Relaxed point defects in Cd2TeSe (R3m)

Each is one defect in a periodic cell, named by the atoms that it adds and removes. Nearby atoms may have rearranged, and its site needn't be the most stable one. Unless it was free, the lattice is the bulk crystal's, which may come from another functional.

One Se vacancy (Cd24Se11Te12, charge -1, atomic moments summing to 0.5 μB), loosely relaxed in r2SCAN+rVV10:
47
Lattice="-8.9249 2.5764 -7.2867 -2.2312 -9.0174 -7.2867 -11.1561 1.2882 7.2867" pbc="T T T"
Cd -11.181 -3.884 -11.172
Te -13.381 -5.154 -9.977
Te -9.01 -5.2 -9.967
Cd -17.856 -5.146 -7.428
Cd -4.519 -5.16 -7.29
Cd -11.143 -1.265 -7.261
Cd -6.728 -1.334 -7.286
Cd -15.647 -1.294 -7.242
Cd -9.201 -5.298 -7.089
Cd -13.157 -5.153 -7.071
Se -15.596 -6.397 -6.585
Se -6.774 -6.43 -6.457
Se -17.899 -2.606 -6.48
Se -13.383 -2.52 -6.479
Se -11.06 1.345 -6.546
Se -8.96 -2.636 -6.449
Cd -11.212 -6.468 -5.051
Cd -15.578 -6.469 -3.92
Cd -11.073 1.321 -3.874
Cd -6.73 1.268 -3.868
Cd -6.749 -6.518 -3.772
Cd -17.916 -2.613 -3.807
Cd -13.297 -2.598 -3.818
Cd -9.014 -2.573 -3.762
Cd -4.473 -2.585 -3.848
Cd -15.576 1.372 -3.812
Te -9.191 -7.588 -2.983
Te -11.159 -4.169 -2.989
Te -15.623 -3.874 -2.837
Te -6.714 -3.878 -2.799
Te -2.207 -3.862 -2.825
Te -17.851 0 -2.833
Te -13.348 0.013 -2.836
Te -4.445 0.016 -2.823
Te -8.919 0.006 -2.656
Cd -13.302 -7.682 -0.186
Cd -11.142 -3.868 -0.143
Cd -13.341 0.019 0.001
Cd -4.438 0.008 0.03
Cd -8.807 0.25 0.266
Se -13.397 -5.141 0.741
Se -11.099 -1.291 0.708
Se -15.612 -1.286 0.777
Se -6.645 -1.301 0.813
Se -17.849 2.559 0.754
Cd -11.154 -1.244 3.374
Te -10.954 1.406 4.211

One Te vacancy (Cd24Se12Te11, charge +2), relaxed in r2SCAN+rVV10:
47
Lattice="-8.9249 2.5764 -7.2867 -2.2312 -9.0174 -7.2867 -11.1561 1.2882 7.2867" pbc="T T T"
Cd -11.584 -3.613 -11.388
Te -13.318 -5.25 -10.082
Cd -17.796 -5.181 -7.338
Cd -13.366 -5.102 -7.253
Cd -11.21 -1.332 -7.245
Cd -8.892 -5.133 -6.66
Se -15.585 -6.443 -6.574
Se -17.879 -2.592 -6.625
Se -11.194 1.266 -6.581
Se -6.651 -6.46 -6.499
Se -11.148 -6.436 -6.523
Se -13.438 -2.567 -6.498
Se -8.918 -2.529 -6.495
Cd -17.434 -2.333 -4.115
Cd -6.694 0.795 -4.097
Cd -15.585 -6.473 -3.965
Cd -11.249 1.239 -3.973
Cd -11.162 -6.445 -3.86
Cd -6.622 -6.49 -3.822
Cd -13.421 -2.609 -3.849
Cd -8.933 -2.485 -3.817
Cd -4.417 -2.548 -3.818
Cd -15.669 1.272 -3.848
Te -8.917 -7.735 -2.859
Te -11.155 -3.857 -2.856
Te -6.69 -3.861 -2.894
Te -15.674 -3.936 -2.816
Te -2.167 -3.864 -2.787
Te -17.948 -0.01 -2.814
Te -13.435 -0.026 -2.84
Te -8.98 0.114 -2.793
Te -4.432 0.059 -2.79
Cd -6.7 -3.868 -0.099
Cd -15.623 -3.8 -0.008
Cd -11.155 -3.8 -0.049
Cd -17.793 -0.039 -0.007
Cd -13.374 0.008 -0.036
Cd -8.87 -0.007 0.036
Cd -4.528 -0.027 0.04
Cd -0.051 -0.03 -0.019
Se -13.378 -5.158 0.67
Se -11.141 -1.255 0.716
Se -17.849 2.585 0.672
Se -15.583 -1.269 0.811
Se -6.711 -1.338 0.79
Cd -11.172 -1.232 3.326
Te -11.163 1.291 4.455

One Te vacancy (Cd24Se12Te11, charge -2), relaxed in r2SCAN+rVV10:
47
Lattice="-8.9249 2.5764 -7.2867 -2.2312 -9.0174 -7.2867 -11.1561 1.2882 7.2867" pbc="T T T"
Cd -8.748 -6.931 -11.111
Cd -10.367 -4.122 -11.086
Te -13.05 -5.078 -10.184
Cd -13.41 -5.141 -7.37
Cd -11.215 -1.244 -7.384
Cd -17.898 -5.174 -7.339
Cd -8.894 -5.128 -6.698
Se -6.647 -6.475 -6.529
Se -15.622 -6.43 -6.531
Se -11.169 -6.443 -6.506
Se -17.927 -2.624 -6.506
Se -13.431 -2.573 -6.54
Se -8.939 -2.511 -6.528
Se -11.145 1.303 -6.53
Cd -18.68 -3.07 -3.862
Cd -13.586 -2.604 -3.887
Cd -15.737 1.126 -3.889
Cd -11.111 1.323 -3.862
Cd -6.502 -6.511 -3.848
Cd -15.661 -6.422 -3.842
Cd -11.092 -6.4 -3.82
Cd -4.427 -2.558 -3.849
Cd -8.889 -2.366 -3.847
Te -8.851 -7.83 -2.902
Te -2.234 -4.034 -2.903
Te -6.737 -3.887 -2.855
Te -15.947 -3.786 -2.937
Te -11.204 -3.747 -2.898
Te -17.941 -0.335 -2.945
Te -13.372 0.007 -2.85
Te -4.611 0.081 -2.903
Te -8.696 0.267 -2.9
Cd -15.57 -3.852 -0.109
Cd -4.46 -0.058 -0.097
Cd -17.822 0.029 -0.118
Cd -8.929 -0.016 -0.083
Cd -13.341 -7.697 -0.022
Cd -11.195 -3.894 -0.047
Cd -6.777 -3.908 -0.002
Cd -13.387 0.002 0.006
Se -6.716 -1.321 0.744
Se -13.402 -5.152 0.819
Se -15.628 -1.291 0.759
Se -11.149 -1.292 0.758
Se -17.861 2.56 0.804
Cd -11.156 -1.336 3.448
Te -11.147 1.294 4.417

One Te vacancy (Cd24Se12Te11, charge -1, atomic moments summing to 0.5 μB), relaxed in r2SCAN+rVV10:
47
Lattice="-8.9249 2.5764 -7.2867 -2.2312 -9.0174 -7.2867 -11.1561 1.2882 7.2867" pbc="T T T"
Cd -8.822 -6.937 -11.129
Cd -10.415 -4.177 -11.12
Te -13.06 -5.111 -10.189
Cd -17.877 -5.162 -7.359
Cd -13.398 -5.139 -7.37
Cd -11.209 -1.265 -7.399
Cd -15.701 -1.334 -7.282
Cd -8.886 -5.124 -6.715
Se -11.157 1.291 -6.555
Se -6.647 -6.474 -6.523
Se -15.612 -6.419 -6.526
Se -11.154 -6.434 -6.507
Se -17.926 -2.622 -6.487
Se -13.428 -2.576 -6.539
Se -8.933 -2.511 -6.52
Cd -13.595 -2.61 -3.886
Cd -15.747 1.125 -3.886
Cd -11.151 1.296 -3.885
Cd -6.495 -6.503 -3.841
Cd -15.657 -6.416 -3.834
Cd -11.082 -6.392 -3.815
Cd -18.657 -3.051 -3.85
Cd -4.43 -2.56 -3.837
Cd -8.877 -2.364 -3.838
Te -8.845 -7.826 -2.912
Te -2.224 -4.058 -2.919
Te -15.949 -3.79 -2.899
Te -11.199 -3.738 -2.907
Te -17.947 -0.33 -2.904
Te -4.626 0.101 -2.919
Te -8.728 0.275 -2.901
Te -6.731 -3.885 -2.846
Te -13.394 -0.006 -2.84
Cd -11.176 -3.881 -0.067
Cd -15.568 -3.843 -0.076
Cd -4.472 -0.05 -0.112
Cd -17.808 0.032 -0.083
Cd -8.919 -0.009 -0.079
Cd -13.355 -7.708 -0.047
Cd -13.366 0.014 0.012
Se -6.715 -1.32 0.747
Se -13.379 -5.159 0.799
Se -15.608 -1.281 0.776
Se -11.134 -1.289 0.763
Se -17.854 2.586 0.793
Cd -11.149 -1.335 3.455
Te -11.142 1.296 4.405

One interstitial Se atom (Cd24Se13Te12, charge -2), loosely relaxed in r2SCAN+rVV10:
49
Lattice="-8.9249 2.5764 -7.2867 -2.2312 -9.0174 -7.2867 -11.1561 1.2882 7.2867" pbc="T T T"
Cd -11.147 -3.832 -11.136
Te -13.423 -5.11 -10.128
Te -9.002 -5.195 -9.998
Cd -11.496 -1.219 -7.377
Cd -17.88 -5.26 -7.275
Cd -13.255 -5.019 -7.297
Cd -4.537 -4.955 -7.22
Cd -6.535 -1.458 -7.224
Cd -8.784 -5.071 -7.13
Cd -15.936 -1.476 -7.139
Se -6.799 -6.905 -6.601
Se -9.377 -2.44 -6.595
Se -11.107 1.313 -6.62
Se -11.109 -6.416 -6.502
Se -15.498 -6.227 -6.469
Se -18.118 -2.732 -6.369
Se -13.579 -2.536 -6.41
Se -6.505 -3.758 -5.953
Cd -4.569 -2.635 -4.368
Cd -6.712 -6.339 -4.002
Cd -8.854 -2.64 -3.993
Cd -11.024 1.365 -3.998
Cd -11.143 -6.44 -3.86
Cd -6.667 1.281 -3.852
Cd -15.677 -6.464 -3.825
Cd -13.396 -2.563 -3.772
Cd -15.612 1.27 -3.775
Cd -17.925 -2.62 -3.735
Te -2.419 -3.794 -2.934
Te -4.495 -0.192 -2.939
Te -13.241 0.084 -2.927
Te -8.902 -7.722 -2.804
Te -15.65 -3.886 -2.761
Te -11.141 -3.858 -2.8
Te -17.886 -0.016 -2.762
Te -8.907 -0.05 -2.833
Te -6.74 -3.89 -2.566
Cd -4.569 -0.335 -0.094
Cd -12.8 0.341 -0.111
Cd -13.325 -7.696 -0.012
Cd -11.265 -3.836 0.014
Cd -8.741 0.043 -0.004
Se -14.948 -0.914 0.397
Se -13.484 -5.124 0.783
Se -10.911 -1.291 0.82
Se -17.87 2.472 0.78
Se -6.75 -1.479 0.874
Cd -11.212 -1.326 3.463
Te -11.16 1.287 4.452

One interstitial Se atom (Cd24Se13Te12, charge -1, atomic moments summing to 0.7 μB), relaxed in r2SCAN+rVV10:
49
Lattice="-8.9249 2.5764 -7.2867 -2.2312 -9.0174 -7.2867 -11.1561 1.2882 7.2867" pbc="T T T"
Cd -11.166 -3.851 -11.123
Te -13.425 -5.137 -10.108
Te -8.995 -5.191 -10.015
Cd -17.887 -5.229 -7.28
Cd -13.283 -5.038 -7.286
Cd -11.431 -1.253 -7.346
Cd -8.835 -5.101 -7.166
Cd -15.88 -1.438 -7.21
Se -6.797 -6.802 -6.562
Se -9.284 -2.486 -6.561
Se -11.148 1.29 -6.571
Se -11.133 -6.429 -6.5
Se -15.53 -6.248 -6.467
Se -18.057 -2.697 -6.404
Se -13.558 -2.538 -6.437
Se -6.295 -3.638 -6.081
Cd -4.512 -2.602 -4.26
Cd -11.155 -6.448 -3.861
Cd -6.717 -6.389 -3.942
Cd -8.9 -2.618 -3.94
Cd -11.09 1.328 -3.943
Cd -15.665 -6.473 -3.825
Cd -17.928 -2.623 -3.768
Cd -13.395 -2.572 -3.802
Cd -15.615 1.273 -3.8
Cd -6.686 1.275 -3.839
Te -2.378 -3.821 -2.899
Te -4.495 -0.145 -2.9
Te -13.304 0.045 -2.855
Te -8.925 -7.735 -2.802
Te -15.649 -3.886 -2.806
Te -11.16 -3.872 -2.803
Te -17.884 -0.019 -2.811
Te -8.929 -0.037 -2.82
Te -6.726 -3.878 -2.661
Cd -4.566 -0.262 -0.062
Cd -12.797 0.34 -0.071
Cd -13.378 -7.726 -0.004
Cd -11.24 -3.86 0.007
Cd -15.623 -3.812 -0.008
Cd -17.79 -0.036 -0.014
Cd -8.774 0.032 0.003
Se -15.016 -0.944 0.398
Se -13.446 -5.158 0.798
Se -10.945 -1.309 0.822
Se -17.881 2.523 0.796
Se -6.745 -1.455 0.851
Cd -11.214 -1.315 3.463
Te -11.165 1.281 4.465

One interstitial Te atom (Cd24Se12Te13, charge -2), relaxed in r2SCAN+rVV10:
49
Lattice="-8.9249 2.5764 -7.2867 -2.2312 -9.0174 -7.2867 -11.1561 1.2882 7.2867" pbc="T T T"
Cd -11.181 -3.901 -11.268
Te -13.377 -5.288 -10.257
Te -8.963 -5.207 -10.198
Cd -13.425 -5.491 -7.451
Cd -17.624 -5.229 -7.368
Cd -8.877 -5.157 -7.4
Cd -4.533 -5.048 -7.253
Cd -10.687 -0.833 -7.329
Te -13.271 -0.043 -6.837
Se -11.089 -6.4 -6.603
Se -8.864 -2.601 -6.559
Se -10.301 1.782 -6.625
Se -6.696 -6.463 -6.541
Se -14.051 -3.22 -6.503
Se -18.139 -2.741 -6.531
Cd -11.291 1.203 -4.242
Cd -13.491 -2.647 -4.061
Cd -15.713 1.214 -4.076
Cd -15.568 -6.434 -4.003
Cd -11.065 -6.402 -3.972
Cd -6.741 1.237 -3.99
Cd -6.669 -6.502 -3.911
Cd -17.852 -2.617 -3.909
Cd -8.921 -2.535 -3.93
Te -9.043 0.055 -2.968
Te -8.913 -7.82 -2.908
Te -2.06 -3.945 -2.856
Te -11.198 -3.819 -2.938
Cd -4.458 -2.609 -2.894
Te -13.479 -0.066 -2.939
Te -4.448 0.14 -2.855
Te -6.844 -3.971 -2.802
Te -15.664 -3.912 -2.778
Te -17.885 -0.054 -2.813
Cd -12.651 -7.334 -0.18
Cd -9.245 0.127 -0.151
Cd -11.132 -3.677 -0.11
Cd -13.759 -0.24 -0.143
Cd -17.718 -0.139 0.005
Cd -3.909 0.059 -0.028
Cd -7.015 -3.98 0.055
Se -13.337 -4.916 0.687
Se -7.389 -1.384 0.705
Se -11.391 -1.182 0.669
Se -13.386 2.267 0.672
Se -17.581 2.475 0.683
Se -15.711 -1.381 1.159
Cd -11.098 -1.261 3.28
Te -11.068 1.326 4.344

Cd in place of one Se atom (Cd25Se11Te12, charge +4), relaxed in r2SCAN+rVV10:
48
Lattice="-8.9249 2.5764 -7.2867 -2.2312 -9.0174 -7.2867 -11.1561 1.2882 7.2867" pbc="T T T"
Cd -11.13 -3.637 -11.205
Te -13.466 -5.077 -10.15
Te -8.81 -5.084 -10.212
Cd -11.125 -6.427 -9.548
Cd -8.174 -4.723 -7.522
Cd -14.104 -4.793 -7.442
Cd -11.203 -1.26 -7.274
Cd -9.011 2.527 -7.274
Cd -17.902 -5.192 -7.226
Cd -15.614 -1.285 -7.222
Se -17.865 -2.586 -6.608
Se -6.579 -6.487 -6.521
Se -8.909 -2.46 -6.524
Se -11.191 1.267 -6.454
Se -15.724 -6.511 -6.44
Se -13.399 -2.531 -6.442
Cd -17.554 -2.407 -4.055
Cd -6.905 -6.238 -3.966
Cd -8.852 -2.87 -3.971
Cd -4.414 -2.55 -3.938
Cd -11.314 1.197 -3.865
Cd -6.483 1.202 -3.921
Cd -15.601 -6.412 -3.821
Cd -13.493 -2.619 -3.817
Cd -15.708 1.214 -3.819
Cd -11.096 -6.407 -3.092
Te -8.898 -0.112 -2.867
Te -8.807 -7.821 -2.775
Te -6.598 -3.812 -2.751
Te -2.235 -3.774 -2.762
Te -11.174 -3.716 -2.771
Te -4.389 -0.051 -2.763
Te -13.467 -0.047 -2.787
Te -15.676 -3.896 -2.74
Te -17.906 -0.036 -2.74
Cd -8.971 -0.799 -0.156
Cd -4.459 -0.054 0.012
Cd -13.428 -0.02 -0.019
Cd -11.215 -3.892 0.067
Cd -15.506 -3.846 0.066
Cd -17.781 0.088 0.067
Se -13.381 -5.229 0.791
Se -15.629 -1.293 0.758
Se -11.271 -1.343 0.843
Se -6.66 -1.321 0.843
Se -17.911 2.621 0.789
Cd -11.12 -1.288 3.461
Te -11.188 1.269 4.492

Cd in place of one Se atom (Cd25Se11Te12, charge -2), relaxed in r2SCAN+rVV10:
48
Lattice="-8.9249 2.5764 -7.2867 -2.2312 -9.0174 -7.2867 -11.1561 1.2882 7.2867" pbc="T T T"
Cd -11.207 -3.981 -11.142
Te -8.74 -5.046 -10.367
Te -13.381 -5.179 -9.844
Cd -17.94 -5.102 -7.539
Cd -10.912 -6.318 -7.371
Cd -8.642 -4.979 -7.44
Cd -11.115 -1.293 -7.269
Cd -8.964 2.554 -7.284
Se -17.776 -2.532 -6.748
Se -15.828 -6.438 -6.575
Cd -13.375 -5.21 -6.615
Se -6.53 -6.419 -6.495
Se -13.371 -2.5 -6.512
Se -8.821 -2.437 -6.485
Se -11.165 1.283 -6.458
Cd -11.711 -6.767 -4.719
Cd -17.688 -2.481 -4.134
Cd -15.729 -6.457 -3.922
Cd -13.246 -2.559 -3.864
Cd -4.455 -2.581 -3.911
Cd -15.532 1.402 -3.869
Cd -6.67 -6.548 -3.812
Cd -9 -2.501 -3.8
Cd -11.076 1.333 -3.798
Cd -6.817 1.299 -3.849
Te -9.191 -7.555 -3.079
Te -11.137 -4.184 -3.082
Te -6.71 -3.879 -2.925
Te -15.568 -3.848 -2.911
Te -17.811 0.038 -2.911
Te -2.279 -3.946 -2.821
Te -13.364 0.015 -2.819
Te -4.556 -0.011 -2.826
Te -8.943 0.025 -2.549
Cd -11.16 -3.969 -0.255
Cd -15.52 -3.867 -0.072
Cd -6.577 -3.805 -0.112
Cd -17.803 0.096 -0.073
Cd -13.387 0.005 0.007
Cd -4.447 0.038 0.013
Se -11.268 -1.474 0.711
Se -15.629 -1.292 0.723
Cd -8.971 0.022 0.693
Se -13.353 -5.188 0.756
Se -6.616 -1.322 0.771
Se -17.861 2.628 0.762
Cd -11.227 -1.372 3.364
Te -11.299 1.207 4.469

Cd in place of one Se atom (Cd25Se11Te12, charge -4), relaxed in r2SCAN+rVV10:
48
Lattice="-8.9249 2.5764 -7.2867 -2.2312 -9.0174 -7.2867 -11.1561 1.2882 7.2867" pbc="T T T"
Cd -11.178 -3.979 -11.098
Te -8.808 -5.084 -10.09
Te -13.541 -5.078 -10.039
Cd -11.112 -6.435 -8.187
Cd -17.86 -5.134 -7.435
Cd -11.176 -1.291 -7.259
Se -6.568 -6.437 -6.655
Cd -13.263 -5.398 -6.696
Cd -9.076 -5.227 -6.679
Se -17.772 -2.537 -6.649
Se -8.854 -2.458 -6.639
Se -15.795 -6.497 -6.463
Se -13.37 -2.609 -6.525
Se -11.172 1.28 -6.458
Cd -11.115 -6.415 -5.135
Cd -6.802 -6.501 -4.013
Cd -17.814 -2.552 -4.028
Cd -9.031 -2.623 -3.996
Cd -13.229 -2.592 -3.872
Cd -4.479 -2.589 -3.882
Cd -15.546 1.436 -3.876
Cd -15.55 -6.509 -3.808
Cd -11.062 1.349 -3.778
Cd -6.797 1.329 -3.816
Te -9.156 -7.572 -2.931
Te -11.136 -4.15 -2.934
Te -6.729 -3.884 -2.883
Te -15.573 -3.839 -2.892
Te -17.803 0.032 -2.895
Te -2.24 -3.891 -2.825
Te -13.376 0.008 -2.824
Te -4.49 0.003 -2.827
Te -8.938 -0.148 -2.742
Cd -11.144 -3.901 -0.152
Cd -17.815 0.125 -0.052
Cd -15.495 -3.901 -0.047
Cd -6.562 -3.797 -0.022
Cd -13.408 -0.014 0.021
Cd -4.476 -0.018 0.027
Cd -9.079 0.218 0.641
Se -15.659 -1.313 0.744
Se -13.328 -5.21 0.805
Se -11.297 -1.429 0.818
Se -6.709 -1.268 0.759
Se -17.863 2.655 0.802
Cd -11.182 -1.194 3.471
Te -10.956 1.403 4.412
Cd -11.217 1.251 7.186

Cd in place of one Se atom (Cd25Se11Te12, charge -3, atomic moments summing to 0.5 μB), relaxed in r2SCAN+rVV10:
48
Lattice="-8.9249 2.5764 -7.2867 -2.2312 -9.0174 -7.2867 -11.1561 1.2882 7.2867" pbc="T T T"
Cd -11.145 -3.957 -11.155
Te -13.412 -5.129 -9.96
Te -8.844 -5.11 -10.049
Cd -11.103 -6.432 -8.007
Cd -17.912 -5.113 -7.484
Cd -11.167 -1.305 -7.266
Cd -13.342 -5.343 -6.652
Cd -8.979 -5.169 -6.73
Se -17.816 -2.56 -6.618
Se -15.835 -6.48 -6.516
Se -6.534 -6.449 -6.549
Se -13.389 -2.579 -6.524
Se -8.848 -2.421 -6.527
Se -11.165 1.284 -6.508
Cd -11.112 -6.412 -5.152
Cd -17.835 -2.567 -3.978
Cd -15.579 -6.51 -3.858
Cd -6.713 -6.53 -3.893
Cd -13.262 -2.575 -3.873
Cd -4.477 -2.589 -3.874
Cd -9.011 -2.542 -3.869
Cd -6.761 1.338 -3.875
Cd -15.551 1.399 -3.876
Cd -11.063 1.344 -3.845
Te -9.155 -7.571 -3.011
Te -11.137 -4.144 -3.01
Te -15.583 -3.855 -2.894
Te -6.727 -3.887 -2.867
Te -17.822 0.028 -2.897
Te -2.24 -3.901 -2.829
Te -13.355 0.019 -2.836
Te -4.494 0.005 -2.83
Te -8.915 -0.017 -2.662
Cd -11.154 -3.948 -0.196
Cd -15.511 -3.883 -0.054
Cd -17.809 0.104 -0.057
Cd -6.616 -3.827 -0.016
Cd -13.407 -0.012 0.005
Cd -4.485 -0.004 0.02
Se -15.651 -1.308 0.75
Cd -9.071 0.124 0.686
Se -13.34 -5.221 0.759
Se -11.305 -1.467 0.77
Se -6.694 -1.299 0.76
Se -17.882 2.652 0.754
Cd -11.199 -1.218 3.429
Te -10.971 1.397 4.331
Cd -11.217 1.255 7.12

Cd in place of one Te atom (Cd25Se12Te11, charge +2), relaxed in r2SCAN+rVV10:
48
Lattice="-8.9249 2.5764 -7.2867 -2.2312 -9.0174 -7.2867 -11.1561 1.2882 7.2867" pbc="T T T"
Cd -11.334 -3.777 -11.268
Te -13.342 -5.207 -10.097
Cd -8.914 -3.843 -9.604
Cd -17.794 -5.166 -7.332
Cd -13.371 -5.124 -7.272
Cd -11.208 -1.296 -7.256
Cd -8.909 -5.19 -6.975
Se -15.59 -6.438 -6.555
Se -17.889 -2.595 -6.57
Se -11.183 1.286 -6.567
Se -6.664 -6.457 -6.522
Se -11.156 -6.446 -6.527
Se -13.42 -2.577 -6.512
Se -8.919 -2.55 -6.522
Cd -6.683 0.867 -4.058
Cd -17.64 -2.493 -4.007
Cd -11.249 1.271 -3.952
Cd -6.647 -6.461 -3.858
Cd -15.57 -6.446 -3.94
Cd -11.115 -6.433 -3.868
Cd -13.432 -2.595 -3.872
Cd -4.498 -2.544 -3.863
Cd -15.612 1.27 -3.906
Cd -8.939 -2.505 -3.821
Te -8.901 -7.763 -2.855
Te -6.716 -3.869 -2.856
Te -11.172 -3.849 -2.859
Te -15.666 -3.915 -2.787
Te -2.224 -3.836 -2.811
Te -17.903 0.002 -2.82
Te -13.424 -0.028 -2.825
Te -4.414 0.047 -2.801
Te -8.981 0.108 -2.81
Cd -11.149 -3.813 -0.053
Cd -6.707 -3.889 -0.042
Cd -15.597 -3.837 0.033
Cd -17.795 0.005 0.012
Cd -13.371 0.013 -0.011
Cd -8.901 -0.01 0.021
Cd -4.512 -0.023 0.025
Cd -0.043 -0.004 -0.029
Se -13.349 -5.159 0.73
Se -11.148 -1.27 0.741
Se -17.847 2.614 0.697
Se -15.594 -1.277 0.786
Se -6.716 -1.33 0.753
Cd -11.175 -1.227 3.361
Te -11.135 1.313 4.449

Cd in place of one Te atom (Cd25Se12Te11, charge +4), relaxed in r2SCAN+rVV10:
48
Lattice="-8.9249 2.5764 -7.2867 -2.2312 -9.0174 -7.2867 -11.1561 1.2882 7.2867" pbc="T T T"
Cd -11.666 -3.668 -11.435
Te -13.298 -5.332 -10.072
Cd -8.924 -2.376 -9.08
Cd -17.771 -5.206 -7.311
Cd -13.353 -5.163 -7.261
Cd -4.477 -5.19 -7.316
Cd -8.98 2.524 -7.279
Cd -11.342 -1.308 -7.115
Se -17.893 -2.614 -6.661
Se -15.571 -6.476 -6.595
Cd -8.868 -5.246 -6.576
Se -11.205 1.257 -6.584
Se -11.146 -6.47 -6.523
Se -6.634 -6.544 -6.495
Se -13.486 -2.643 -6.499
Se -8.891 -2.581 -6.469
Cd -17.371 -2.378 -4.182
Cd -6.676 0.832 -4.069
Cd -15.54 -6.524 -4.004
Cd -4.679 -2.443 -3.973
Cd -11.287 1.17 -3.981
Cd -15.363 1.402 -4.04
Cd -11.177 -6.502 -3.877
Cd -13.484 -2.695 -3.862
Cd -6.611 -6.635 -3.83
Cd -8.934 -2.516 -3.53
Te -6.681 -3.989 -2.929
Te -11.203 -3.915 -2.888
Te -17.8 0.034 -2.877
Te -8.946 -7.762 -2.833
Te -15.72 -4.012 -2.819
Te -2.309 -3.844 -2.816
Te -13.444 -0.127 -2.841
Te -4.398 0.035 -2.818
Te -8.975 0.136 -2.809
Cd -6.708 -3.933 -0.128
Cd -11.17 -3.846 -0.084
Cd -4.543 -0.079 -0.011
Cd -17.612 0.046 0.049
Cd -13.322 0.005 -0.046
Cd -8.894 -0.012 0.018
Se -13.373 -5.189 0.656
Se -15.515 -1.354 0.738
Se -6.733 -1.387 0.684
Se -11.13 -1.311 0.682
Se -17.841 2.602 0.693
Cd -11.183 -1.186 3.261
Te -11.161 1.256 4.492

Cd in place of one Te atom (Cd25Se12Te11, charge -2), relaxed in r2SCAN+rVV10:
48
Lattice="-8.9249 2.5764 -7.2867 -2.2312 -9.0174 -7.2867 -11.1561 1.2882 7.2867" pbc="T T T"
Cd -11.155 -6.444 -14.532
Cd -8.372 -7.265 -11.378
Cd -10.501 -3.598 -11.408
Te -12.951 -5.027 -10.114
Cd -9.299 -5.327 -9.602
Cd -17.839 -5.224 -7.398
Cd -13.332 -5.186 -7.302
Cd -11.134 -1.286 -7.273
Cd -8.978 -5.19 -7.014
Se -17.874 -2.596 -6.8
Se -15.601 -6.444 -6.503
Se -13.398 -2.586 -6.515
Se -6.642 -6.474 -6.389
Se -8.925 -2.518 -6.39
Se -11.152 1.288 -6.431
Se -11.258 -6.51 -6.243
Cd -18.839 -3.137 -4.373
Cd -4.53 -2.6 -3.958
Cd -13.636 -2.609 -3.855
Cd -15.76 1.068 -3.856
Cd -6.431 -6.562 -3.758
Cd -15.579 -6.377 -3.81
Cd -8.895 -2.292 -3.759
Cd -11.025 1.36 -3.764
Cd -11.048 -6.393 -3.618
Te -16.052 -3.741 -3.034
Te -17.96 -0.438 -3.027
Te -8.799 -7.888 -2.921
Te -6.758 -3.904 -2.877
Te -11.219 -3.696 -2.926
Te -2.282 -3.773 -2.819
Te -4.41 -0.072 -2.815
Te -13.339 0.018 -2.847
Te -8.593 0.309 -2.828
Cd -15.726 -3.865 -0.225
Cd -17.905 -0.081 -0.216
Cd -6.651 -3.851 -0.057
Cd -11.207 -3.826 -0.114
Cd -13.381 -0.001 -0.007
Cd -4.447 0.013 0.018
Cd -8.916 0.05 -0.018
Se -13.483 -5.09 0.586
Se -17.841 2.469 0.611
Se -15.645 -1.301 0.682
Se -11.146 -1.28 0.783
Se -6.7 -1.308 0.772
Cd -11.086 -1.296 3.476
Te -11.128 1.298 4.507

Cd in place of one Te atom (Cd25Se12Te11, charge +3, atomic moments summing to 0.5 μB), relaxed in r2SCAN+rVV10:
48
Lattice="-8.9249 2.5764 -7.2867 -2.2312 -9.0174 -7.2867 -11.1561 1.2882 7.2867" pbc="T T T"
Cd -11.394 -3.751 -11.301
Te -13.315 -5.243 -10.091
Cd -8.917 -3.196 -9.375
Cd -17.785 -5.173 -7.325
Cd -13.366 -5.136 -7.273
Cd -11.265 -1.271 -7.182
Cd -8.887 -5.216 -6.823
Se -15.584 -6.45 -6.579
Se -17.892 -2.601 -6.582
Se -8.906 -2.552 -6.569
Se -11.191 1.298 -6.565
Se -11.15 -6.46 -6.548
Se -6.643 -6.489 -6.522
Se -13.44 -2.599 -6.51
Cd -6.679 0.815 -4.067
Cd -15.587 -6.469 -3.975
Cd -17.592 -2.455 -4.038
Cd -11.273 1.239 -3.955
Cd -15.532 1.291 -3.953
Cd -11.129 -6.456 -3.891
Cd -6.639 -6.545 -3.856
Cd -13.475 -2.647 -3.872
Cd -4.552 -2.564 -3.893
Cd -8.942 -2.533 -3.769
Te -11.191 -3.875 -2.884
Te -6.718 -3.935 -2.882
Te -8.929 -7.78 -2.849
Te -15.712 -3.954 -2.788
Te -2.202 -3.832 -2.781
Te -13.434 -0.079 -2.829
Te -17.902 0.031 -2.814
Te -4.406 -0.001 -2.812
Te -8.987 0.089 -2.834
Cd -6.712 -3.909 -0.067
Cd -11.141 -3.821 -0.075
Cd -15.587 -3.865 0.022
Cd -17.715 0.036 0.042
Cd -13.351 0.01 -0.023
Cd -8.897 -0.02 0
Cd -4.53 -0.042 0.008
Cd -0.042 -0.014 -0.017
Se -13.335 -5.165 0.72
Se -6.724 -1.355 0.726
Se -11.139 -1.283 0.72
Se -17.842 2.619 0.702
Se -15.56 -1.309 0.773
Cd -11.175 -1.161 3.321
Te -11.151 1.335 4.463
